Relaxed structures: P212121 BeO2H2(001) on F-43m GaSb(110)

4 cells of BeO2H2(001) on 3 of GaSb(110), with [100] along [1-10]; the film is strained by +0.4% and −2.5% in the plane and +1.3% along its normal. The learned potential PET-MAD placed the film on the substrate, for up to three pairs of terminations. DFT then relaxed up to 6 Å on each side of the interface, with the rest of the substrate held and the rest of the film rigid, and the same atoms of each slab alone.

The interface (40 Be, 33 Ga, 80 H, 80 O and 33 Sb atoms), relaxed in r2SCAN+rVV10:
266
Lattice="4.3202 0 0 0 18.3291 0 0 0 56" pbc="T T F"
Sb 2.155 1.736 7.203
Sb 2.155 7.846 7.203
Sb 2.155 13.956 7.203
Ga 4.313 0.458 7.983
Ga 4.313 6.568 7.983
Ga 4.313 12.678 7.983
Ga 2.165 3.026 9.54
Ga 2.165 9.136 9.54
Ga 2.165 15.246 9.54
Sb 0.003 4.568 9.668
Sb 0.003 10.677 9.668
Sb 0.003 16.787 9.668
Ga 0.003 0.015 11.811
Sb 2.163 1.552 11.775
Ga 0.003 6.124 11.811
Sb 2.163 7.662 11.775
Ga 0.003 12.234 11.811
Sb 2.163 13.772 11.775
Ga 2.16 3.055 13.957
Sb 0 4.582 13.957
Ga 2.16 9.165 13.957
Sb 0 10.692 13.957
Ga 2.16 15.274 13.957
Sb 0 16.802 13.957
Ga 0 0 16.117
Sb 2.16 1.527 16.117
Ga 0 6.11 16.117
Sb 2.16 7.637 16.117
Ga 0 12.219 16.117
Sb 2.16 13.747 16.117
Ga 2.16 3.055 18.277
Sb 0 4.582 18.277
Ga 2.16 9.165 18.277
Sb 0 10.692 18.277
Ga 2.16 15.274 18.277
Sb 0 16.802 18.277
Ga 0 0 20.437
Sb 2.16 1.527 20.437
Ga 0 6.11 20.437
Sb 2.16 7.637 20.437
Ga 0 12.219 20.437
Sb 2.16 13.747 20.437
Ga 2.16 3.055 22.597
Sb 0 4.582 22.597
Ga 2.16 9.165 22.597
Sb 0 10.692 22.597
Ga 2.16 15.274 22.597
Sb 0 16.802 22.597
Ga 0.019 6.145 24.683
Sb 2.168 7.632 24.742
Sb 2.177 1.511 24.788
Ga 0.001 12.236 24.751
Sb 2.166 13.783 24.812
Ga 0.008 18.29 24.807
Sb 0.127 4.611 26.786
Sb 4.265 10.577 26.821
Ga 2.302 3.095 26.92
Ga 2.12 9.065 26.959
Ga 2.115 15.236 27.069
Sb 4.317 16.828 27.059
Ga 0.069 6.27 28.806
Ga 0.318 0.415 28.92
Ga 4.032 12.168 28.867
Sb 1.856 13.622 29.21
Sb 2.459 1.924 29.273
Sb 2.206 7.715 29.263
H 4.091 4.101 29.937
H 3.167 10.193 29.966
O 0.187 4.9 30.311
O 3.829 10.769 30.394
H 2.707 15.51 30.532
H 0.031 16.974 30.653
O 0.544 17.834 30.666
O 3.393 15.818 31.152
H 2.659 8.604 31.581
H 2.515 3.793 31.667
H 2.628 13.155 31.662
Be 4.132 5.109 31.769
Be 4.073 10.153 31.775
Be 4.303 0.282 31.864
Be 3.967 14.702 31.987
H 2.789 17.25 31.992
O 2.914 4.371 32.343
O 3.08 9.086 32.333
O 3.101 13.483 32.454
O 3.024 18.063 32.49
H 1.018 2.106 32.769
H 0.951 6.737 32.83
O 0.82 10.511 32.841
O 0.765 1.181 32.874
O 0.68 5.804 32.863
H 1.057 11.445 33.012
O 0.821 14.986 32.96
H 1.074 15.924 33.059
Be 1.917 4.902 33.523
Be 2 9.529 33.474
Be 2.006 14.038 33.548
Be 1.995 0.314 33.55
H 3.691 1.448 34.119
H 3.65 6.025 34.091
O 1.327 3.601 34.242
O 1.376 8.215 34.184
H 3.722 10.623 34.172
O 1.362 12.748 34.249
H 3.746 15.156 34.263
O 1.346 17.339 34.254
O 2.822 1.317 34.542
O 2.773 5.897 34.498
H 0.467 8.292 34.527
O 2.833 10.478 34.538
H 0.432 3.655 34.631
H 0.46 12.837 34.615
O 2.833 15.041 34.577
H 0.447 17.414 34.633
Be 2.214 2.645 35.239
Be 2.21 7.242 35.226
Be 2.228 11.802 35.257
Be 2.223 16.391 35.257
H 3.23 4.498 35.678
H 3.244 9.081 35.66
H 3.221 13.663 35.686
H 3.24 18.248 35.666
O 3.433 3.556 35.814
O 3.433 8.138 35.814
O 3.433 12.721 35.814
O 3.433 17.303 35.814
O 1.278 2.192 36.495
O 1.278 6.775 36.495
O 1.278 11.357 36.495
O 1.278 15.939 36.495
H 1.045 1.263 36.655
H 1.045 5.845 36.655
H 1.045 10.428 36.655
H 1.045 15.01 36.655
Be 0.064 3.109 37.053
Be 0.064 7.691 37.053
Be 0.064 12.273 37.053
Be 0.064 16.855 37.053
H 2.607 2.077 37.645
H 2.607 6.66 37.645
H 2.607 11.242 37.645
H 2.607 15.824 37.645
O 0.634 4.451 37.756
O 0.634 9.034 37.756
O 0.634 13.616 37.756
O 0.634 18.198 37.756
O 3.492 2.16 38.065
O 3.492 6.742 38.065
O 3.492 11.325 38.065
O 3.492 15.907 38.065
H 1.521 4.369 38.171
H 1.521 8.951 38.171
H 1.521 13.534 38.171
H 1.521 18.116 38.171
Be 4.065 0.818 38.769
Be 4.065 5.4 38.769
Be 4.065 9.982 38.769
Be 4.065 14.564 38.769
H 3.084 3.556 39.169
H 3.084 8.138 39.169
H 3.084 12.721 39.169
H 3.084 17.303 39.169
O 2.853 4.486 39.332
O 2.853 9.068 39.332
O 2.853 13.651 39.332
O 2.853 18.233 39.332
O 0.694 1.261 40.012
O 0.694 5.843 40.012
O 0.694 10.426 40.012
O 0.694 15.008 40.012
H 0.923 2.192 40.172
H 0.923 6.774 40.172
H 0.923 11.356 40.172
H 0.923 15.939 40.172
Be 1.905 0.347 40.576
Be 1.905 4.93 40.576
Be 1.905 9.512 40.576
Be 1.905 14.094 40.576
H 3.674 1.377 41.175
H 3.674 5.959 41.175
H 3.674 10.541 41.175
H 3.674 15.124 41.175
O 1.34 3.589 41.285
O 1.34 8.171 41.285
O 1.34 12.753 41.285
O 1.34 17.336 41.285
O 2.789 1.295 41.594
O 2.789 5.877 41.594
O 2.789 10.46 41.594
O 2.789 15.042 41.594
H 0.455 3.673 41.704
H 0.455 8.255 41.704
H 0.455 12.837 41.704
H 0.455 17.42 41.704
Be 2.224 2.639 42.301
Be 2.224 7.221 42.301
Be 2.224 11.803 42.301
Be 2.224 16.386 42.301
H 3.203 4.486 42.704
H 3.203 9.069 42.704
H 3.203 13.651 42.704
H 3.203 18.233 42.704
O 3.433 3.556 42.864
O 3.433 8.138 42.864
O 3.433 12.721 42.864
O 3.433 17.303 42.864
O 1.278 2.192 43.545
O 1.278 6.775 43.545
O 1.278 11.357 43.545
O 1.278 15.939 43.545
H 1.045 1.263 43.705
H 1.045 5.845 43.705
H 1.045 10.428 43.705
H 1.045 15.01 43.705
Be 0.066 3.11 44.104
Be 0.066 7.692 44.104
Be 0.066 12.275 44.104
Be 0.066 16.857 44.104
H 2.63 2.067 44.777
O 0.647 4.455 44.8
H 2.63 6.65 44.777
O 0.647 9.037 44.8
H 2.63 11.232 44.777
O 0.647 13.62 44.8
H 2.63 15.814 44.777
O 0.647 18.202 44.8
O 3.531 2.16 45.14
H 1.563 4.352 45.108
O 3.531 6.743 45.14
H 1.563 8.934 45.108
O 3.531 11.325 45.14
H 1.563 13.516 45.108
O 3.531 15.907 45.14
H 1.563 18.098 45.108
Be 4.129 0.856 45.875
Be 4.129 5.438 45.875
Be 4.129 10.021 45.875
Be 4.129 14.603 45.875
H 3.218 3.521 46.282
H 3.218 8.104 46.282
H 3.218 12.686 46.282
H 3.218 17.268 46.282
O 2.948 4.449 46.427
O 2.948 9.031 46.427
O 2.948 13.613 46.427
O 2.948 18.195 46.427
O 0.85 1.27 47.018
O 0.85 5.852 47.018
O 0.85 10.434 47.018
O 0.85 15.017 47.018
Be 1.733 0.065 47.375
Be 1.733 4.647 47.375
Be 1.733 9.229 47.375
Be 1.733 13.812 47.375
H 0.968 2.155 47.462
H 0.968 6.737 47.462
H 0.968 11.319 47.462
H 0.968 15.901 47.462
O 1.314 3.502 48.256
O 1.314 8.084 48.256
O 1.314 12.666 48.256
O 1.314 17.249 48.256
H 0.535 3.668 48.789
H 0.535 8.25 48.789
H 0.535 12.833 48.789
H 0.535 17.415 48.789

The strained slab of P212121 BeO2H2(001) alone (40 Be, 80 H and 80 O atoms), relaxed in r2SCAN+rVV10:
200
Lattice="4.3202 0 0 0 18.3291 0 0 0 32" pbc="T T F"
H 2.716 2.042 6.868
H 2.713 6.627 6.865
H 2.714 11.206 6.866
H 2.713 15.789 6.864
O 3.491 2.219 7.406
O 3.488 6.802 7.404
O 3.489 11.381 7.405
O 3.488 15.964 7.403
H 3.138 3.577 8.206
H 3.139 8.154 8.208
H 3.14 12.739 8.206
H 3.138 17.322 8.207
Be 3.908 1.077 8.296
Be 3.909 5.662 8.296
Be 3.908 10.24 8.296
Be 3.909 14.824 8.294
O 3.028 4.457 8.663
O 3.028 9.033 8.663
O 3.028 13.618 8.663
O 3.026 18.201 8.664
O 0.802 1.288 9.241
O 0.805 5.867 9.241
O 0.802 10.448 9.242
O 0.803 15.027 9.241
H 1.077 2.216 9.389
H 1.077 6.795 9.388
H 1.075 11.376 9.39
H 1.077 15.954 9.389
Be 1.977 0.288 9.801
Be 1.979 4.868 9.802
Be 1.98 9.452 9.8
Be 1.981 14.033 9.802
O 1.379 3.567 10.539
O 1.378 8.154 10.539
O 1.38 12.731 10.536
O 1.375 17.32 10.541
H 3.741 1.37 10.567
H 3.74 5.957 10.562
H 3.74 10.536 10.564
H 3.742 15.123 10.564
O 2.823 1.276 10.87
H 0.478 3.653 10.907
O 2.822 5.863 10.868
H 0.477 8.241 10.907
O 2.823 10.443 10.869
H 0.479 12.815 10.904
O 2.824 15.028 10.869
H 0.473 17.408 10.908
Be 2.24 2.618 11.571
Be 2.238 7.203 11.57
Be 2.239 11.784 11.571
Be 2.238 16.368 11.57
H 3.231 4.474 11.993
H 3.231 9.056 11.992
H 3.23 13.638 11.993
H 3.232 18.221 11.992
O 3.448 3.535 12.134
O 3.448 8.117 12.134
O 3.448 12.699 12.134
O 3.448 17.281 12.134
O 1.293 2.171 12.816
O 1.293 6.753 12.816
O 1.293 11.335 12.816
O 1.293 15.918 12.816
H 1.06 1.241 12.975
H 1.06 5.824 12.975
H 1.06 10.406 12.975
H 1.06 14.988 12.975
Be 0.079 3.087 13.373
Be 0.079 7.669 13.373
Be 0.079 12.252 13.373
Be 0.079 16.834 13.373
H 2.622 2.056 13.965
H 2.622 6.638 13.965
H 2.622 11.22 13.965
H 2.622 15.802 13.965
O 0.649 4.43 14.076
O 0.649 9.012 14.076
O 0.649 13.594 14.076
O 0.649 18.177 14.076
O 3.507 2.138 14.385
O 3.507 6.721 14.385
O 3.507 11.303 14.385
O 3.507 15.885 14.385
H 1.536 4.348 14.492
H 1.536 8.93 14.492
H 1.536 13.512 14.492
H 1.536 18.094 14.492
Be 4.08 0.796 15.09
Be 4.08 5.378 15.09
Be 4.08 9.96 15.09
Be 4.08 14.543 15.09
H 3.099 3.534 15.489
H 3.099 8.117 15.489
H 3.099 12.699 15.489
H 3.099 17.281 15.489
O 2.868 4.464 15.652
O 2.868 9.047 15.652
O 2.868 13.629 15.652
O 2.868 18.211 15.652
O 0.708 1.239 16.332
O 0.708 5.822 16.332
O 0.708 10.404 16.332
O 0.708 14.986 16.332
H 0.937 2.17 16.492
H 0.937 6.753 16.492
H 0.937 11.335 16.492
H 0.937 15.917 16.492
Be 1.92 0.326 16.896
Be 1.92 4.908 16.896
Be 1.92 9.491 16.896
Be 1.92 14.073 16.896
H 3.689 1.355 17.495
H 3.689 5.938 17.495
H 3.689 10.52 17.495
H 3.689 15.102 17.495
O 1.355 3.567 17.605
O 1.355 8.149 17.605
O 1.355 12.732 17.605
O 1.355 17.314 17.605
O 2.804 1.273 17.914
O 2.804 5.856 17.914
O 2.804 10.438 17.914
O 2.804 15.02 17.914
H 0.47 3.651 18.024
H 0.47 8.233 18.024
H 0.47 12.816 18.024
H 0.47 17.398 18.024
Be 2.239 2.617 18.621
Be 2.239 7.199 18.621
Be 2.239 11.782 18.621
Be 2.239 16.364 18.621
H 3.218 4.465 19.024
H 3.218 9.047 19.024
H 3.218 13.629 19.024
H 3.218 18.212 19.024
O 3.448 3.535 19.184
O 3.448 8.117 19.184
O 3.448 12.699 19.184
O 3.448 17.281 19.184
O 1.293 2.171 19.865
O 1.293 6.753 19.865
O 1.293 11.335 19.865
O 1.293 15.918 19.865
H 1.06 1.241 20.025
H 1.06 5.824 20.025
H 1.06 10.406 20.025
H 1.06 14.988 20.025
Be 0.081 3.088 20.424
Be 0.081 7.671 20.424
Be 0.081 12.253 20.424
Be 0.081 16.835 20.424
H 2.645 2.046 21.098
O 0.662 4.434 21.12
H 2.645 6.628 21.098
O 0.662 9.016 21.12
H 2.645 11.21 21.098
O 0.662 13.598 21.12
H 2.645 15.793 21.098
O 0.662 18.18 21.12
H 1.578 4.33 21.428
H 1.578 8.912 21.428
H 1.578 13.495 21.428
H 1.578 18.077 21.428
O 3.546 2.139 21.46
O 3.546 6.721 21.46
O 3.546 11.303 21.46
O 3.546 15.886 21.46
Be 4.144 0.834 22.195
Be 4.144 5.417 22.195
Be 4.144 9.999 22.195
Be 4.144 14.581 22.195
H 3.233 3.5 22.602
H 3.233 8.082 22.602
H 3.233 12.664 22.602
H 3.233 17.246 22.602
O 2.963 4.427 22.747
O 2.963 9.009 22.747
O 2.963 13.591 22.747
O 2.963 18.174 22.747
O 0.865 1.248 23.339
O 0.865 5.83 23.339
O 0.865 10.413 23.339
O 0.865 14.995 23.339
Be 1.747 0.043 23.695
Be 1.747 4.625 23.695
Be 1.747 9.208 23.695
Be 1.747 13.79 23.695
H 0.983 2.133 23.782
H 0.983 6.715 23.782
H 0.983 11.298 23.782
H 0.983 15.88 23.782
O 1.328 3.48 24.576
O 1.328 8.062 24.576
O 1.328 12.645 24.576
O 1.328 17.227 24.576
H 0.55 3.646 25.109
H 0.55 8.229 25.109
H 0.55 12.811 25.109
H 0.55 17.393 25.109

The interface (40 Be, 33 Ga, 80 H, 80 O and 33 Sb atoms), relaxed in r2SCAN+rVV10:
266
Lattice="4.3202 0 0 0 18.3291 0 0 0 56" pbc="T T F"
Sb 2.155 1.736 7.47
Sb 2.155 7.846 7.47
Sb 2.155 13.956 7.47
Ga 4.313 0.458 8.25
Ga 4.313 6.568 8.25
Ga 4.313 12.678 8.25
Ga 2.165 3.026 9.807
Ga 2.165 9.136 9.807
Ga 2.165 15.246 9.807
Sb 0.003 4.568 9.935
Sb 0.003 10.677 9.935
Sb 0.003 16.787 9.935
Sb 2.163 1.552 12.042
Sb 2.163 7.662 12.042
Sb 2.163 13.772 12.042
Ga 0.003 0.015 12.078
Ga 0.003 6.124 12.078
Ga 0.003 12.234 12.078
Ga 2.16 3.055 14.224
Sb 0 4.582 14.224
Ga 2.16 9.165 14.224
Sb 0 10.692 14.224
Ga 2.16 15.274 14.224
Sb 0 16.802 14.224
Ga 0 0 16.384
Sb 2.16 1.527 16.384
Ga 0 6.11 16.384
Sb 2.16 7.637 16.384
Ga 0 12.219 16.384
Sb 2.16 13.747 16.384
Ga 2.16 3.055 18.544
Sb 0 4.582 18.544
Ga 2.16 9.165 18.544
Sb 0 10.692 18.544
Ga 2.16 15.274 18.544
Sb 0 16.802 18.544
Ga 0 0 20.704
Sb 2.16 1.527 20.704
Ga 0 6.11 20.704
Sb 2.16 7.637 20.704
Ga 0 12.219 20.704
Sb 2.16 13.747 20.704
Ga 2.16 3.055 22.864
Sb 0 4.582 22.864
Ga 2.16 9.165 22.864
Sb 0 10.692 22.864
Ga 2.16 15.274 22.864
Sb 0 16.802 22.864
Sb 2.164 1.492 25.028
Ga 4.318 6.152 24.954
Sb 2.157 7.63 24.99
Ga 0 12.269 24.991
Sb 2.159 13.814 25.078
Ga 0.002 18.265 25.115
Sb 4.312 10.589 27.035
Ga 2.165 3.146 27.081
Sb 0.011 4.64 27.084
Ga 2.159 9.085 27.176
Ga 2.146 15.228 27.367
Sb 4.306 16.822 27.398
Ga 0.053 6.292 29.121
Ga 4.285 12.18 29.084
Ga 4.308 0.537 29.178
Sb 2.16 2.017 29.432
Sb 2.232 7.757 29.488
Sb 2.103 13.659 29.484
H 0.087 9.863 30.109
O 0.153 10.713 30.565
H 0.357 4.274 30.695
O 0.082 5.183 30.903
O 0.038 0.305 31.268
H 4.257 13.687 31.26
H 0.349 17.736 31.523
H 2.119 9.051 31.658
O 4.113 14.477 31.782
Be 0.9 10.702 31.909
Be 1.059 1.327 31.95
Be 0.961 5.833 32.006
H 2.807 4.773 32.053
H 2.97 0.393 32.245
Be 1.03 15.107 32.337
O 1.767 9.511 32.459
H 2.99 14.313 32.534
O 0.611 2.671 32.633
O 2.093 4.986 32.68
O 0.572 7.127 32.73
O 0.76 16.596 32.728
O 2.174 0.567 32.809
H 3.952 7.362 32.759
O 0.679 11.922 32.805
H 4.002 2.733 32.919
H 4.061 12.072 33.03
O 2.11 14.325 33.109
H 4.156 16.636 33.074
Be 1.404 8.307 33.534
Be 1.508 3.695 33.554
Be 1.632 17.604 33.649
Be 1.547 12.956 33.711
H 2.597 1.91 34.018
H 2.581 6.557 34.035
H 2.615 15.751 34.07
O 2.712 2.857 34.215
O 2.67 7.508 34.189
H 2.564 11.101 34.184
O 2.762 12.04 34.249
O 2.84 16.7 34.194
O 0.574 4.284 34.749
O 0.552 8.894 34.771
H 0.397 5.228 34.901
H 0.357 9.836 34.913
O 0.607 13.441 34.939
O 0.66 18.091 34.871
H 0.442 0.701 35.028
H 0.397 14.386 35.048
Be 3.707 3.367 35.403
Be 3.695 7.958 35.398
Be 3.759 17.149 35.441
Be 3.721 12.542 35.465
H 1.954 4.422 36.025
H 1.954 9.004 36.025
H 1.954 13.586 36.025
H 1.954 18.169 36.025
O 4.301 2.047 36.136
O 4.301 6.63 36.136
O 4.301 11.212 36.136
O 4.301 15.794 36.136
O 2.839 4.339 36.445
O 2.839 8.921 36.445
O 2.839 13.504 36.445
O 2.839 18.086 36.445
H 0.868 2.13 36.552
H 0.868 6.712 36.552
H 0.868 11.294 36.552
H 0.868 15.877 36.552
Be 3.413 1.099 37.15
Be 3.413 5.681 37.15
Be 3.413 10.264 37.15
Be 3.413 14.846 37.15
H 2.431 2.943 37.549
H 2.431 7.525 37.549
H 2.431 12.107 37.549
H 2.431 16.69 37.549
O 2.2 2.013 37.712
O 2.2 6.595 37.712
O 2.2 11.177 37.712
O 2.2 15.76 37.712
O 0.041 0.656 38.392
O 0.041 5.238 38.392
O 0.041 9.82 38.392
O 0.041 14.402 38.392
H 0.27 4.307 38.552
H 0.27 8.889 38.552
H 0.27 13.472 38.552
H 0.27 18.054 38.552
Be 1.252 1.569 38.956
Be 1.252 6.151 38.956
Be 1.252 10.734 38.956
Be 1.252 15.316 38.956
H 3.022 0.54 39.555
H 3.022 5.122 39.555
H 3.022 9.704 39.555
H 3.022 14.286 39.555
O 0.687 2.91 39.666
O 0.687 7.492 39.666
O 0.687 12.075 39.666
O 0.687 16.657 39.666
O 2.136 0.622 39.974
O 2.136 5.204 39.974
O 2.136 9.786 39.974
O 2.136 14.368 39.974
H 4.122 2.826 40.084
H 4.122 7.408 40.084
H 4.122 11.991 40.084
H 4.122 16.573 40.084
Be 1.571 3.86 40.681
Be 1.571 8.442 40.681
Be 1.571 13.025 40.681
Be 1.571 17.607 40.681
H 2.55 2.012 41.084
H 2.55 6.595 41.084
H 2.55 11.177 41.084
H 2.55 15.759 41.084
O 2.78 2.943 41.244
O 2.78 7.525 41.244
O 2.78 12.107 41.244
O 2.78 16.689 41.244
O 0.625 4.306 41.925
O 0.625 8.889 41.925
O 0.625 13.471 41.925
O 0.625 18.053 41.925
H 0.392 0.654 42.085
H 0.392 5.236 42.085
H 0.392 9.818 42.085
H 0.392 14.4 42.085
Be 3.732 3.39 42.483
Be 3.732 7.973 42.483
Be 3.732 12.555 42.483
Be 3.732 17.137 42.483
H 1.954 4.422 43.075
H 1.954 9.004 43.075
H 1.954 13.586 43.075
H 1.954 18.169 43.075
O 4.301 2.047 43.185
O 4.301 6.63 43.185
O 4.301 11.212 43.185
O 4.301 15.794 43.185
O 2.839 4.339 43.495
O 2.839 8.921 43.495
O 2.839 13.504 43.495
O 2.839 18.086 43.495
H 0.868 2.13 43.601
H 0.868 6.712 43.601
H 0.868 11.294 43.601
H 0.868 15.877 43.601
Be 3.416 1.095 44.204
Be 3.416 5.677 44.204
Be 3.416 10.26 44.204
Be 3.416 14.842 44.204
H 2.417 2.959 44.618
H 2.417 7.542 44.618
H 2.417 12.124 44.618
H 2.417 16.706 44.618
O 2.211 2.019 44.773
O 2.211 6.601 44.773
O 2.211 11.183 44.773
O 2.211 15.766 44.773
O 0.058 0.635 45.427
O 0.058 5.218 45.427
O 0.058 9.8 45.427
O 0.058 14.382 45.427
H 0.223 4.275 45.596
H 0.223 8.857 45.596
H 0.223 13.439 45.596
H 0.223 18.022 45.596
Be 1.267 1.522 46.008
Be 1.267 6.104 46.008
Be 1.267 10.686 46.008
Be 1.267 15.269 46.008
H 3.085 0.675 46.714
H 3.085 5.258 46.714
H 3.085 9.84 46.714
H 3.085 14.422 46.714
O 0.756 2.856 46.772
O 0.756 7.438 46.772
O 0.756 12.021 46.772
O 0.756 16.603 46.772
O 2.151 0.521 46.945
O 2.151 5.103 46.945
O 2.151 9.686 46.945
O 2.151 14.268 46.945
H 4.254 2.824 47.367
Be 1.936 3.646 47.413
H 4.254 7.406 47.367
Be 1.936 8.228 47.413
H 4.254 11.988 47.367
Be 1.936 12.81 47.413
H 4.254 16.57 47.367
Be 1.936 17.392 47.413
O 3.009 2.995 48.247
O 3.009 7.577 48.247
O 3.009 12.159 48.247
O 3.009 16.741 48.247
H 2.782 2.104 48.527
H 2.782 6.686 48.527
H 2.782 11.269 48.527
H 2.782 15.851 48.527

The strained slab of P212121 BeO2H2(001) alone (40 Be, 80 H and 80 O atoms), relaxed in r2SCAN+rVV10:
200
Lattice="4.3202 0 0 0 18.3291 0 0 0 30.72" pbc="T T F"
H 0.044 4.42 6.636
H 0.045 9.002 6.637
H 0.045 13.584 6.637
H 0.044 18.167 6.636
O 4.131 0.725 6.922
O 4.131 5.307 6.922
O 4.132 9.889 6.922
O 4.131 14.471 6.923
H 2.876 0.554 7.808
Be 0.881 1.38 7.761
H 2.877 5.135 7.807
Be 0.881 5.962 7.761
H 2.877 9.719 7.809
Be 0.881 10.544 7.761
H 2.877 14.3 7.808
Be 0.881 15.126 7.762
O 0.659 2.833 8.232
O 0.659 7.415 8.232
O 0.659 11.997 8.233
O 0.659 16.579 8.232
O 2.058 0.588 8.407
O 2.059 5.17 8.407
O 2.059 9.752 8.408
O 2.059 14.334 8.408
H 4.047 2.987 8.477
H 4.047 7.568 8.477
H 4.047 12.149 8.478
H 4.047 16.732 8.478
Be 1.546 3.834 9.171
Be 1.547 8.416 9.171
Be 1.546 12.998 9.172
Be 1.546 17.581 9.171
H 2.59 1.999 9.573
H 2.591 6.581 9.574
H 2.59 11.163 9.573
H 2.591 15.746 9.574
O 2.753 2.943 9.752
O 2.753 7.524 9.753
O 2.753 12.106 9.753
O 2.753 16.69 9.752
O 0.599 4.332 10.402
O 0.6 8.914 10.403
O 0.598 13.497 10.402
O 0.598 18.078 10.402
H 0.397 0.689 10.572
H 0.397 5.273 10.572
H 0.399 9.854 10.572
H 0.397 14.437 10.572
Be 3.719 3.402 10.976
Be 3.719 7.985 10.976
Be 3.719 12.567 10.976
Be 3.718 17.149 10.976
H 1.949 4.44 11.575
H 1.949 9.023 11.575
H 1.949 13.605 11.575
H 1.949 18.187 11.575
O 4.296 2.066 11.686
O 4.296 6.648 11.686
O 4.296 11.231 11.686
O 4.296 15.813 11.686
O 2.834 4.357 11.995
O 2.834 8.94 11.995
O 2.834 13.522 11.995
O 2.834 18.104 11.995
H 0.863 2.148 12.101
H 0.863 6.731 12.101
H 0.863 11.313 12.101
H 0.863 15.895 12.101
Be 3.407 1.118 12.7
Be 3.407 5.7 12.7
Be 3.407 10.282 12.7
Be 3.407 14.865 12.7
H 2.426 2.961 13.099
H 2.426 7.544 13.099
H 2.426 12.126 13.099
H 2.426 16.708 13.099
O 2.195 2.031 13.262
O 2.195 6.614 13.262
O 2.195 11.196 13.262
O 2.195 15.778 13.262
O 0.035 0.674 13.942
O 0.035 5.256 13.942
O 0.035 9.839 13.942
O 0.035 14.421 13.942
H 0.264 4.325 14.102
H 0.264 8.908 14.102
H 0.264 13.49 14.102
H 0.264 18.072 14.102
Be 1.247 1.588 14.506
Be 1.247 6.17 14.506
Be 1.247 10.752 14.506
Be 1.247 15.334 14.506
H 3.016 0.558 15.105
H 3.016 5.141 15.105
H 3.016 9.723 15.105
H 3.016 14.305 15.105
O 0.682 2.929 15.215
O 0.682 7.511 15.215
O 0.682 12.093 15.215
O 0.682 16.675 15.215
O 2.131 0.64 15.524
O 2.131 5.223 15.524
O 2.131 9.805 15.524
O 2.131 14.387 15.524
H 4.117 2.845 15.634
H 4.117 7.427 15.634
H 4.117 12.009 15.634
H 4.117 16.591 15.634
Be 1.566 3.879 16.231
Be 1.566 8.461 16.231
Be 1.566 13.043 16.231
Be 1.566 17.625 16.231
H 2.545 2.031 16.634
H 2.545 6.613 16.634
H 2.545 11.196 16.634
H 2.545 15.778 16.634
O 2.775 2.961 16.794
O 2.775 7.543 16.794
O 2.775 12.126 16.794
O 2.775 16.708 16.794
O 0.62 4.325 17.475
O 0.62 8.907 17.475
O 0.62 13.489 17.475
O 0.62 18.072 17.475
H 0.387 0.672 17.635
H 0.387 5.254 17.635
H 0.387 9.837 17.635
H 0.387 14.419 17.635
Be 3.726 3.409 18.033
Be 3.726 7.991 18.033
Be 3.726 12.573 18.033
Be 3.726 17.156 18.033
H 1.949 4.44 18.625
H 1.949 9.023 18.625
H 1.949 13.605 18.625
H 1.949 18.187 18.625
O 4.296 2.066 18.735
O 4.296 6.648 18.735
O 4.296 11.231 18.735
O 4.296 15.813 18.735
O 2.834 4.357 19.044
O 2.834 8.94 19.044
O 2.834 13.522 19.044
O 2.834 18.104 19.044
H 0.863 2.148 19.151
H 0.863 6.731 19.151
H 0.863 11.313 19.151
H 0.863 15.895 19.151
Be 3.41 1.114 19.754
Be 3.41 5.696 19.754
Be 3.41 10.278 19.754
Be 3.41 14.861 19.754
H 2.411 2.978 20.168
H 2.411 7.56 20.168
H 2.411 12.143 20.168
H 2.411 16.725 20.168
O 2.206 2.037 20.323
O 2.206 6.62 20.323
O 2.206 11.202 20.323
O 2.206 15.784 20.323
O 0.052 0.654 20.977
O 0.052 5.236 20.977
O 0.052 9.819 20.977
O 0.052 14.401 20.977
H 0.218 4.293 21.146
H 0.218 8.876 21.146
H 0.218 13.458 21.146
H 0.218 18.04 21.146
Be 1.262 1.541 21.558
Be 1.262 6.123 21.558
Be 1.262 10.705 21.558
Be 1.262 15.287 21.558
H 3.08 0.694 22.264
O 0.751 2.875 22.322
H 3.08 5.276 22.264
O 0.751 7.457 22.322
H 3.08 9.859 22.264
O 0.751 12.039 22.322
H 3.08 14.441 22.264
O 0.751 16.621 22.322
O 2.146 0.54 22.495
O 2.146 5.122 22.495
O 2.146 9.704 22.495
O 2.146 14.286 22.495
H 4.249 2.842 22.917
H 4.249 7.425 22.917
H 4.249 12.007 22.917
H 4.249 16.589 22.917
Be 1.931 3.664 22.963
Be 1.931 8.247 22.963
Be 1.931 12.829 22.963
Be 1.931 17.411 22.963
O 3.004 3.013 23.797
O 3.004 7.596 23.797
O 3.004 12.178 23.797
O 3.004 16.76 23.797
H 2.777 2.123 24.077
H 2.777 6.705 24.077
H 2.777 11.287 24.077
H 2.777 15.87 24.077
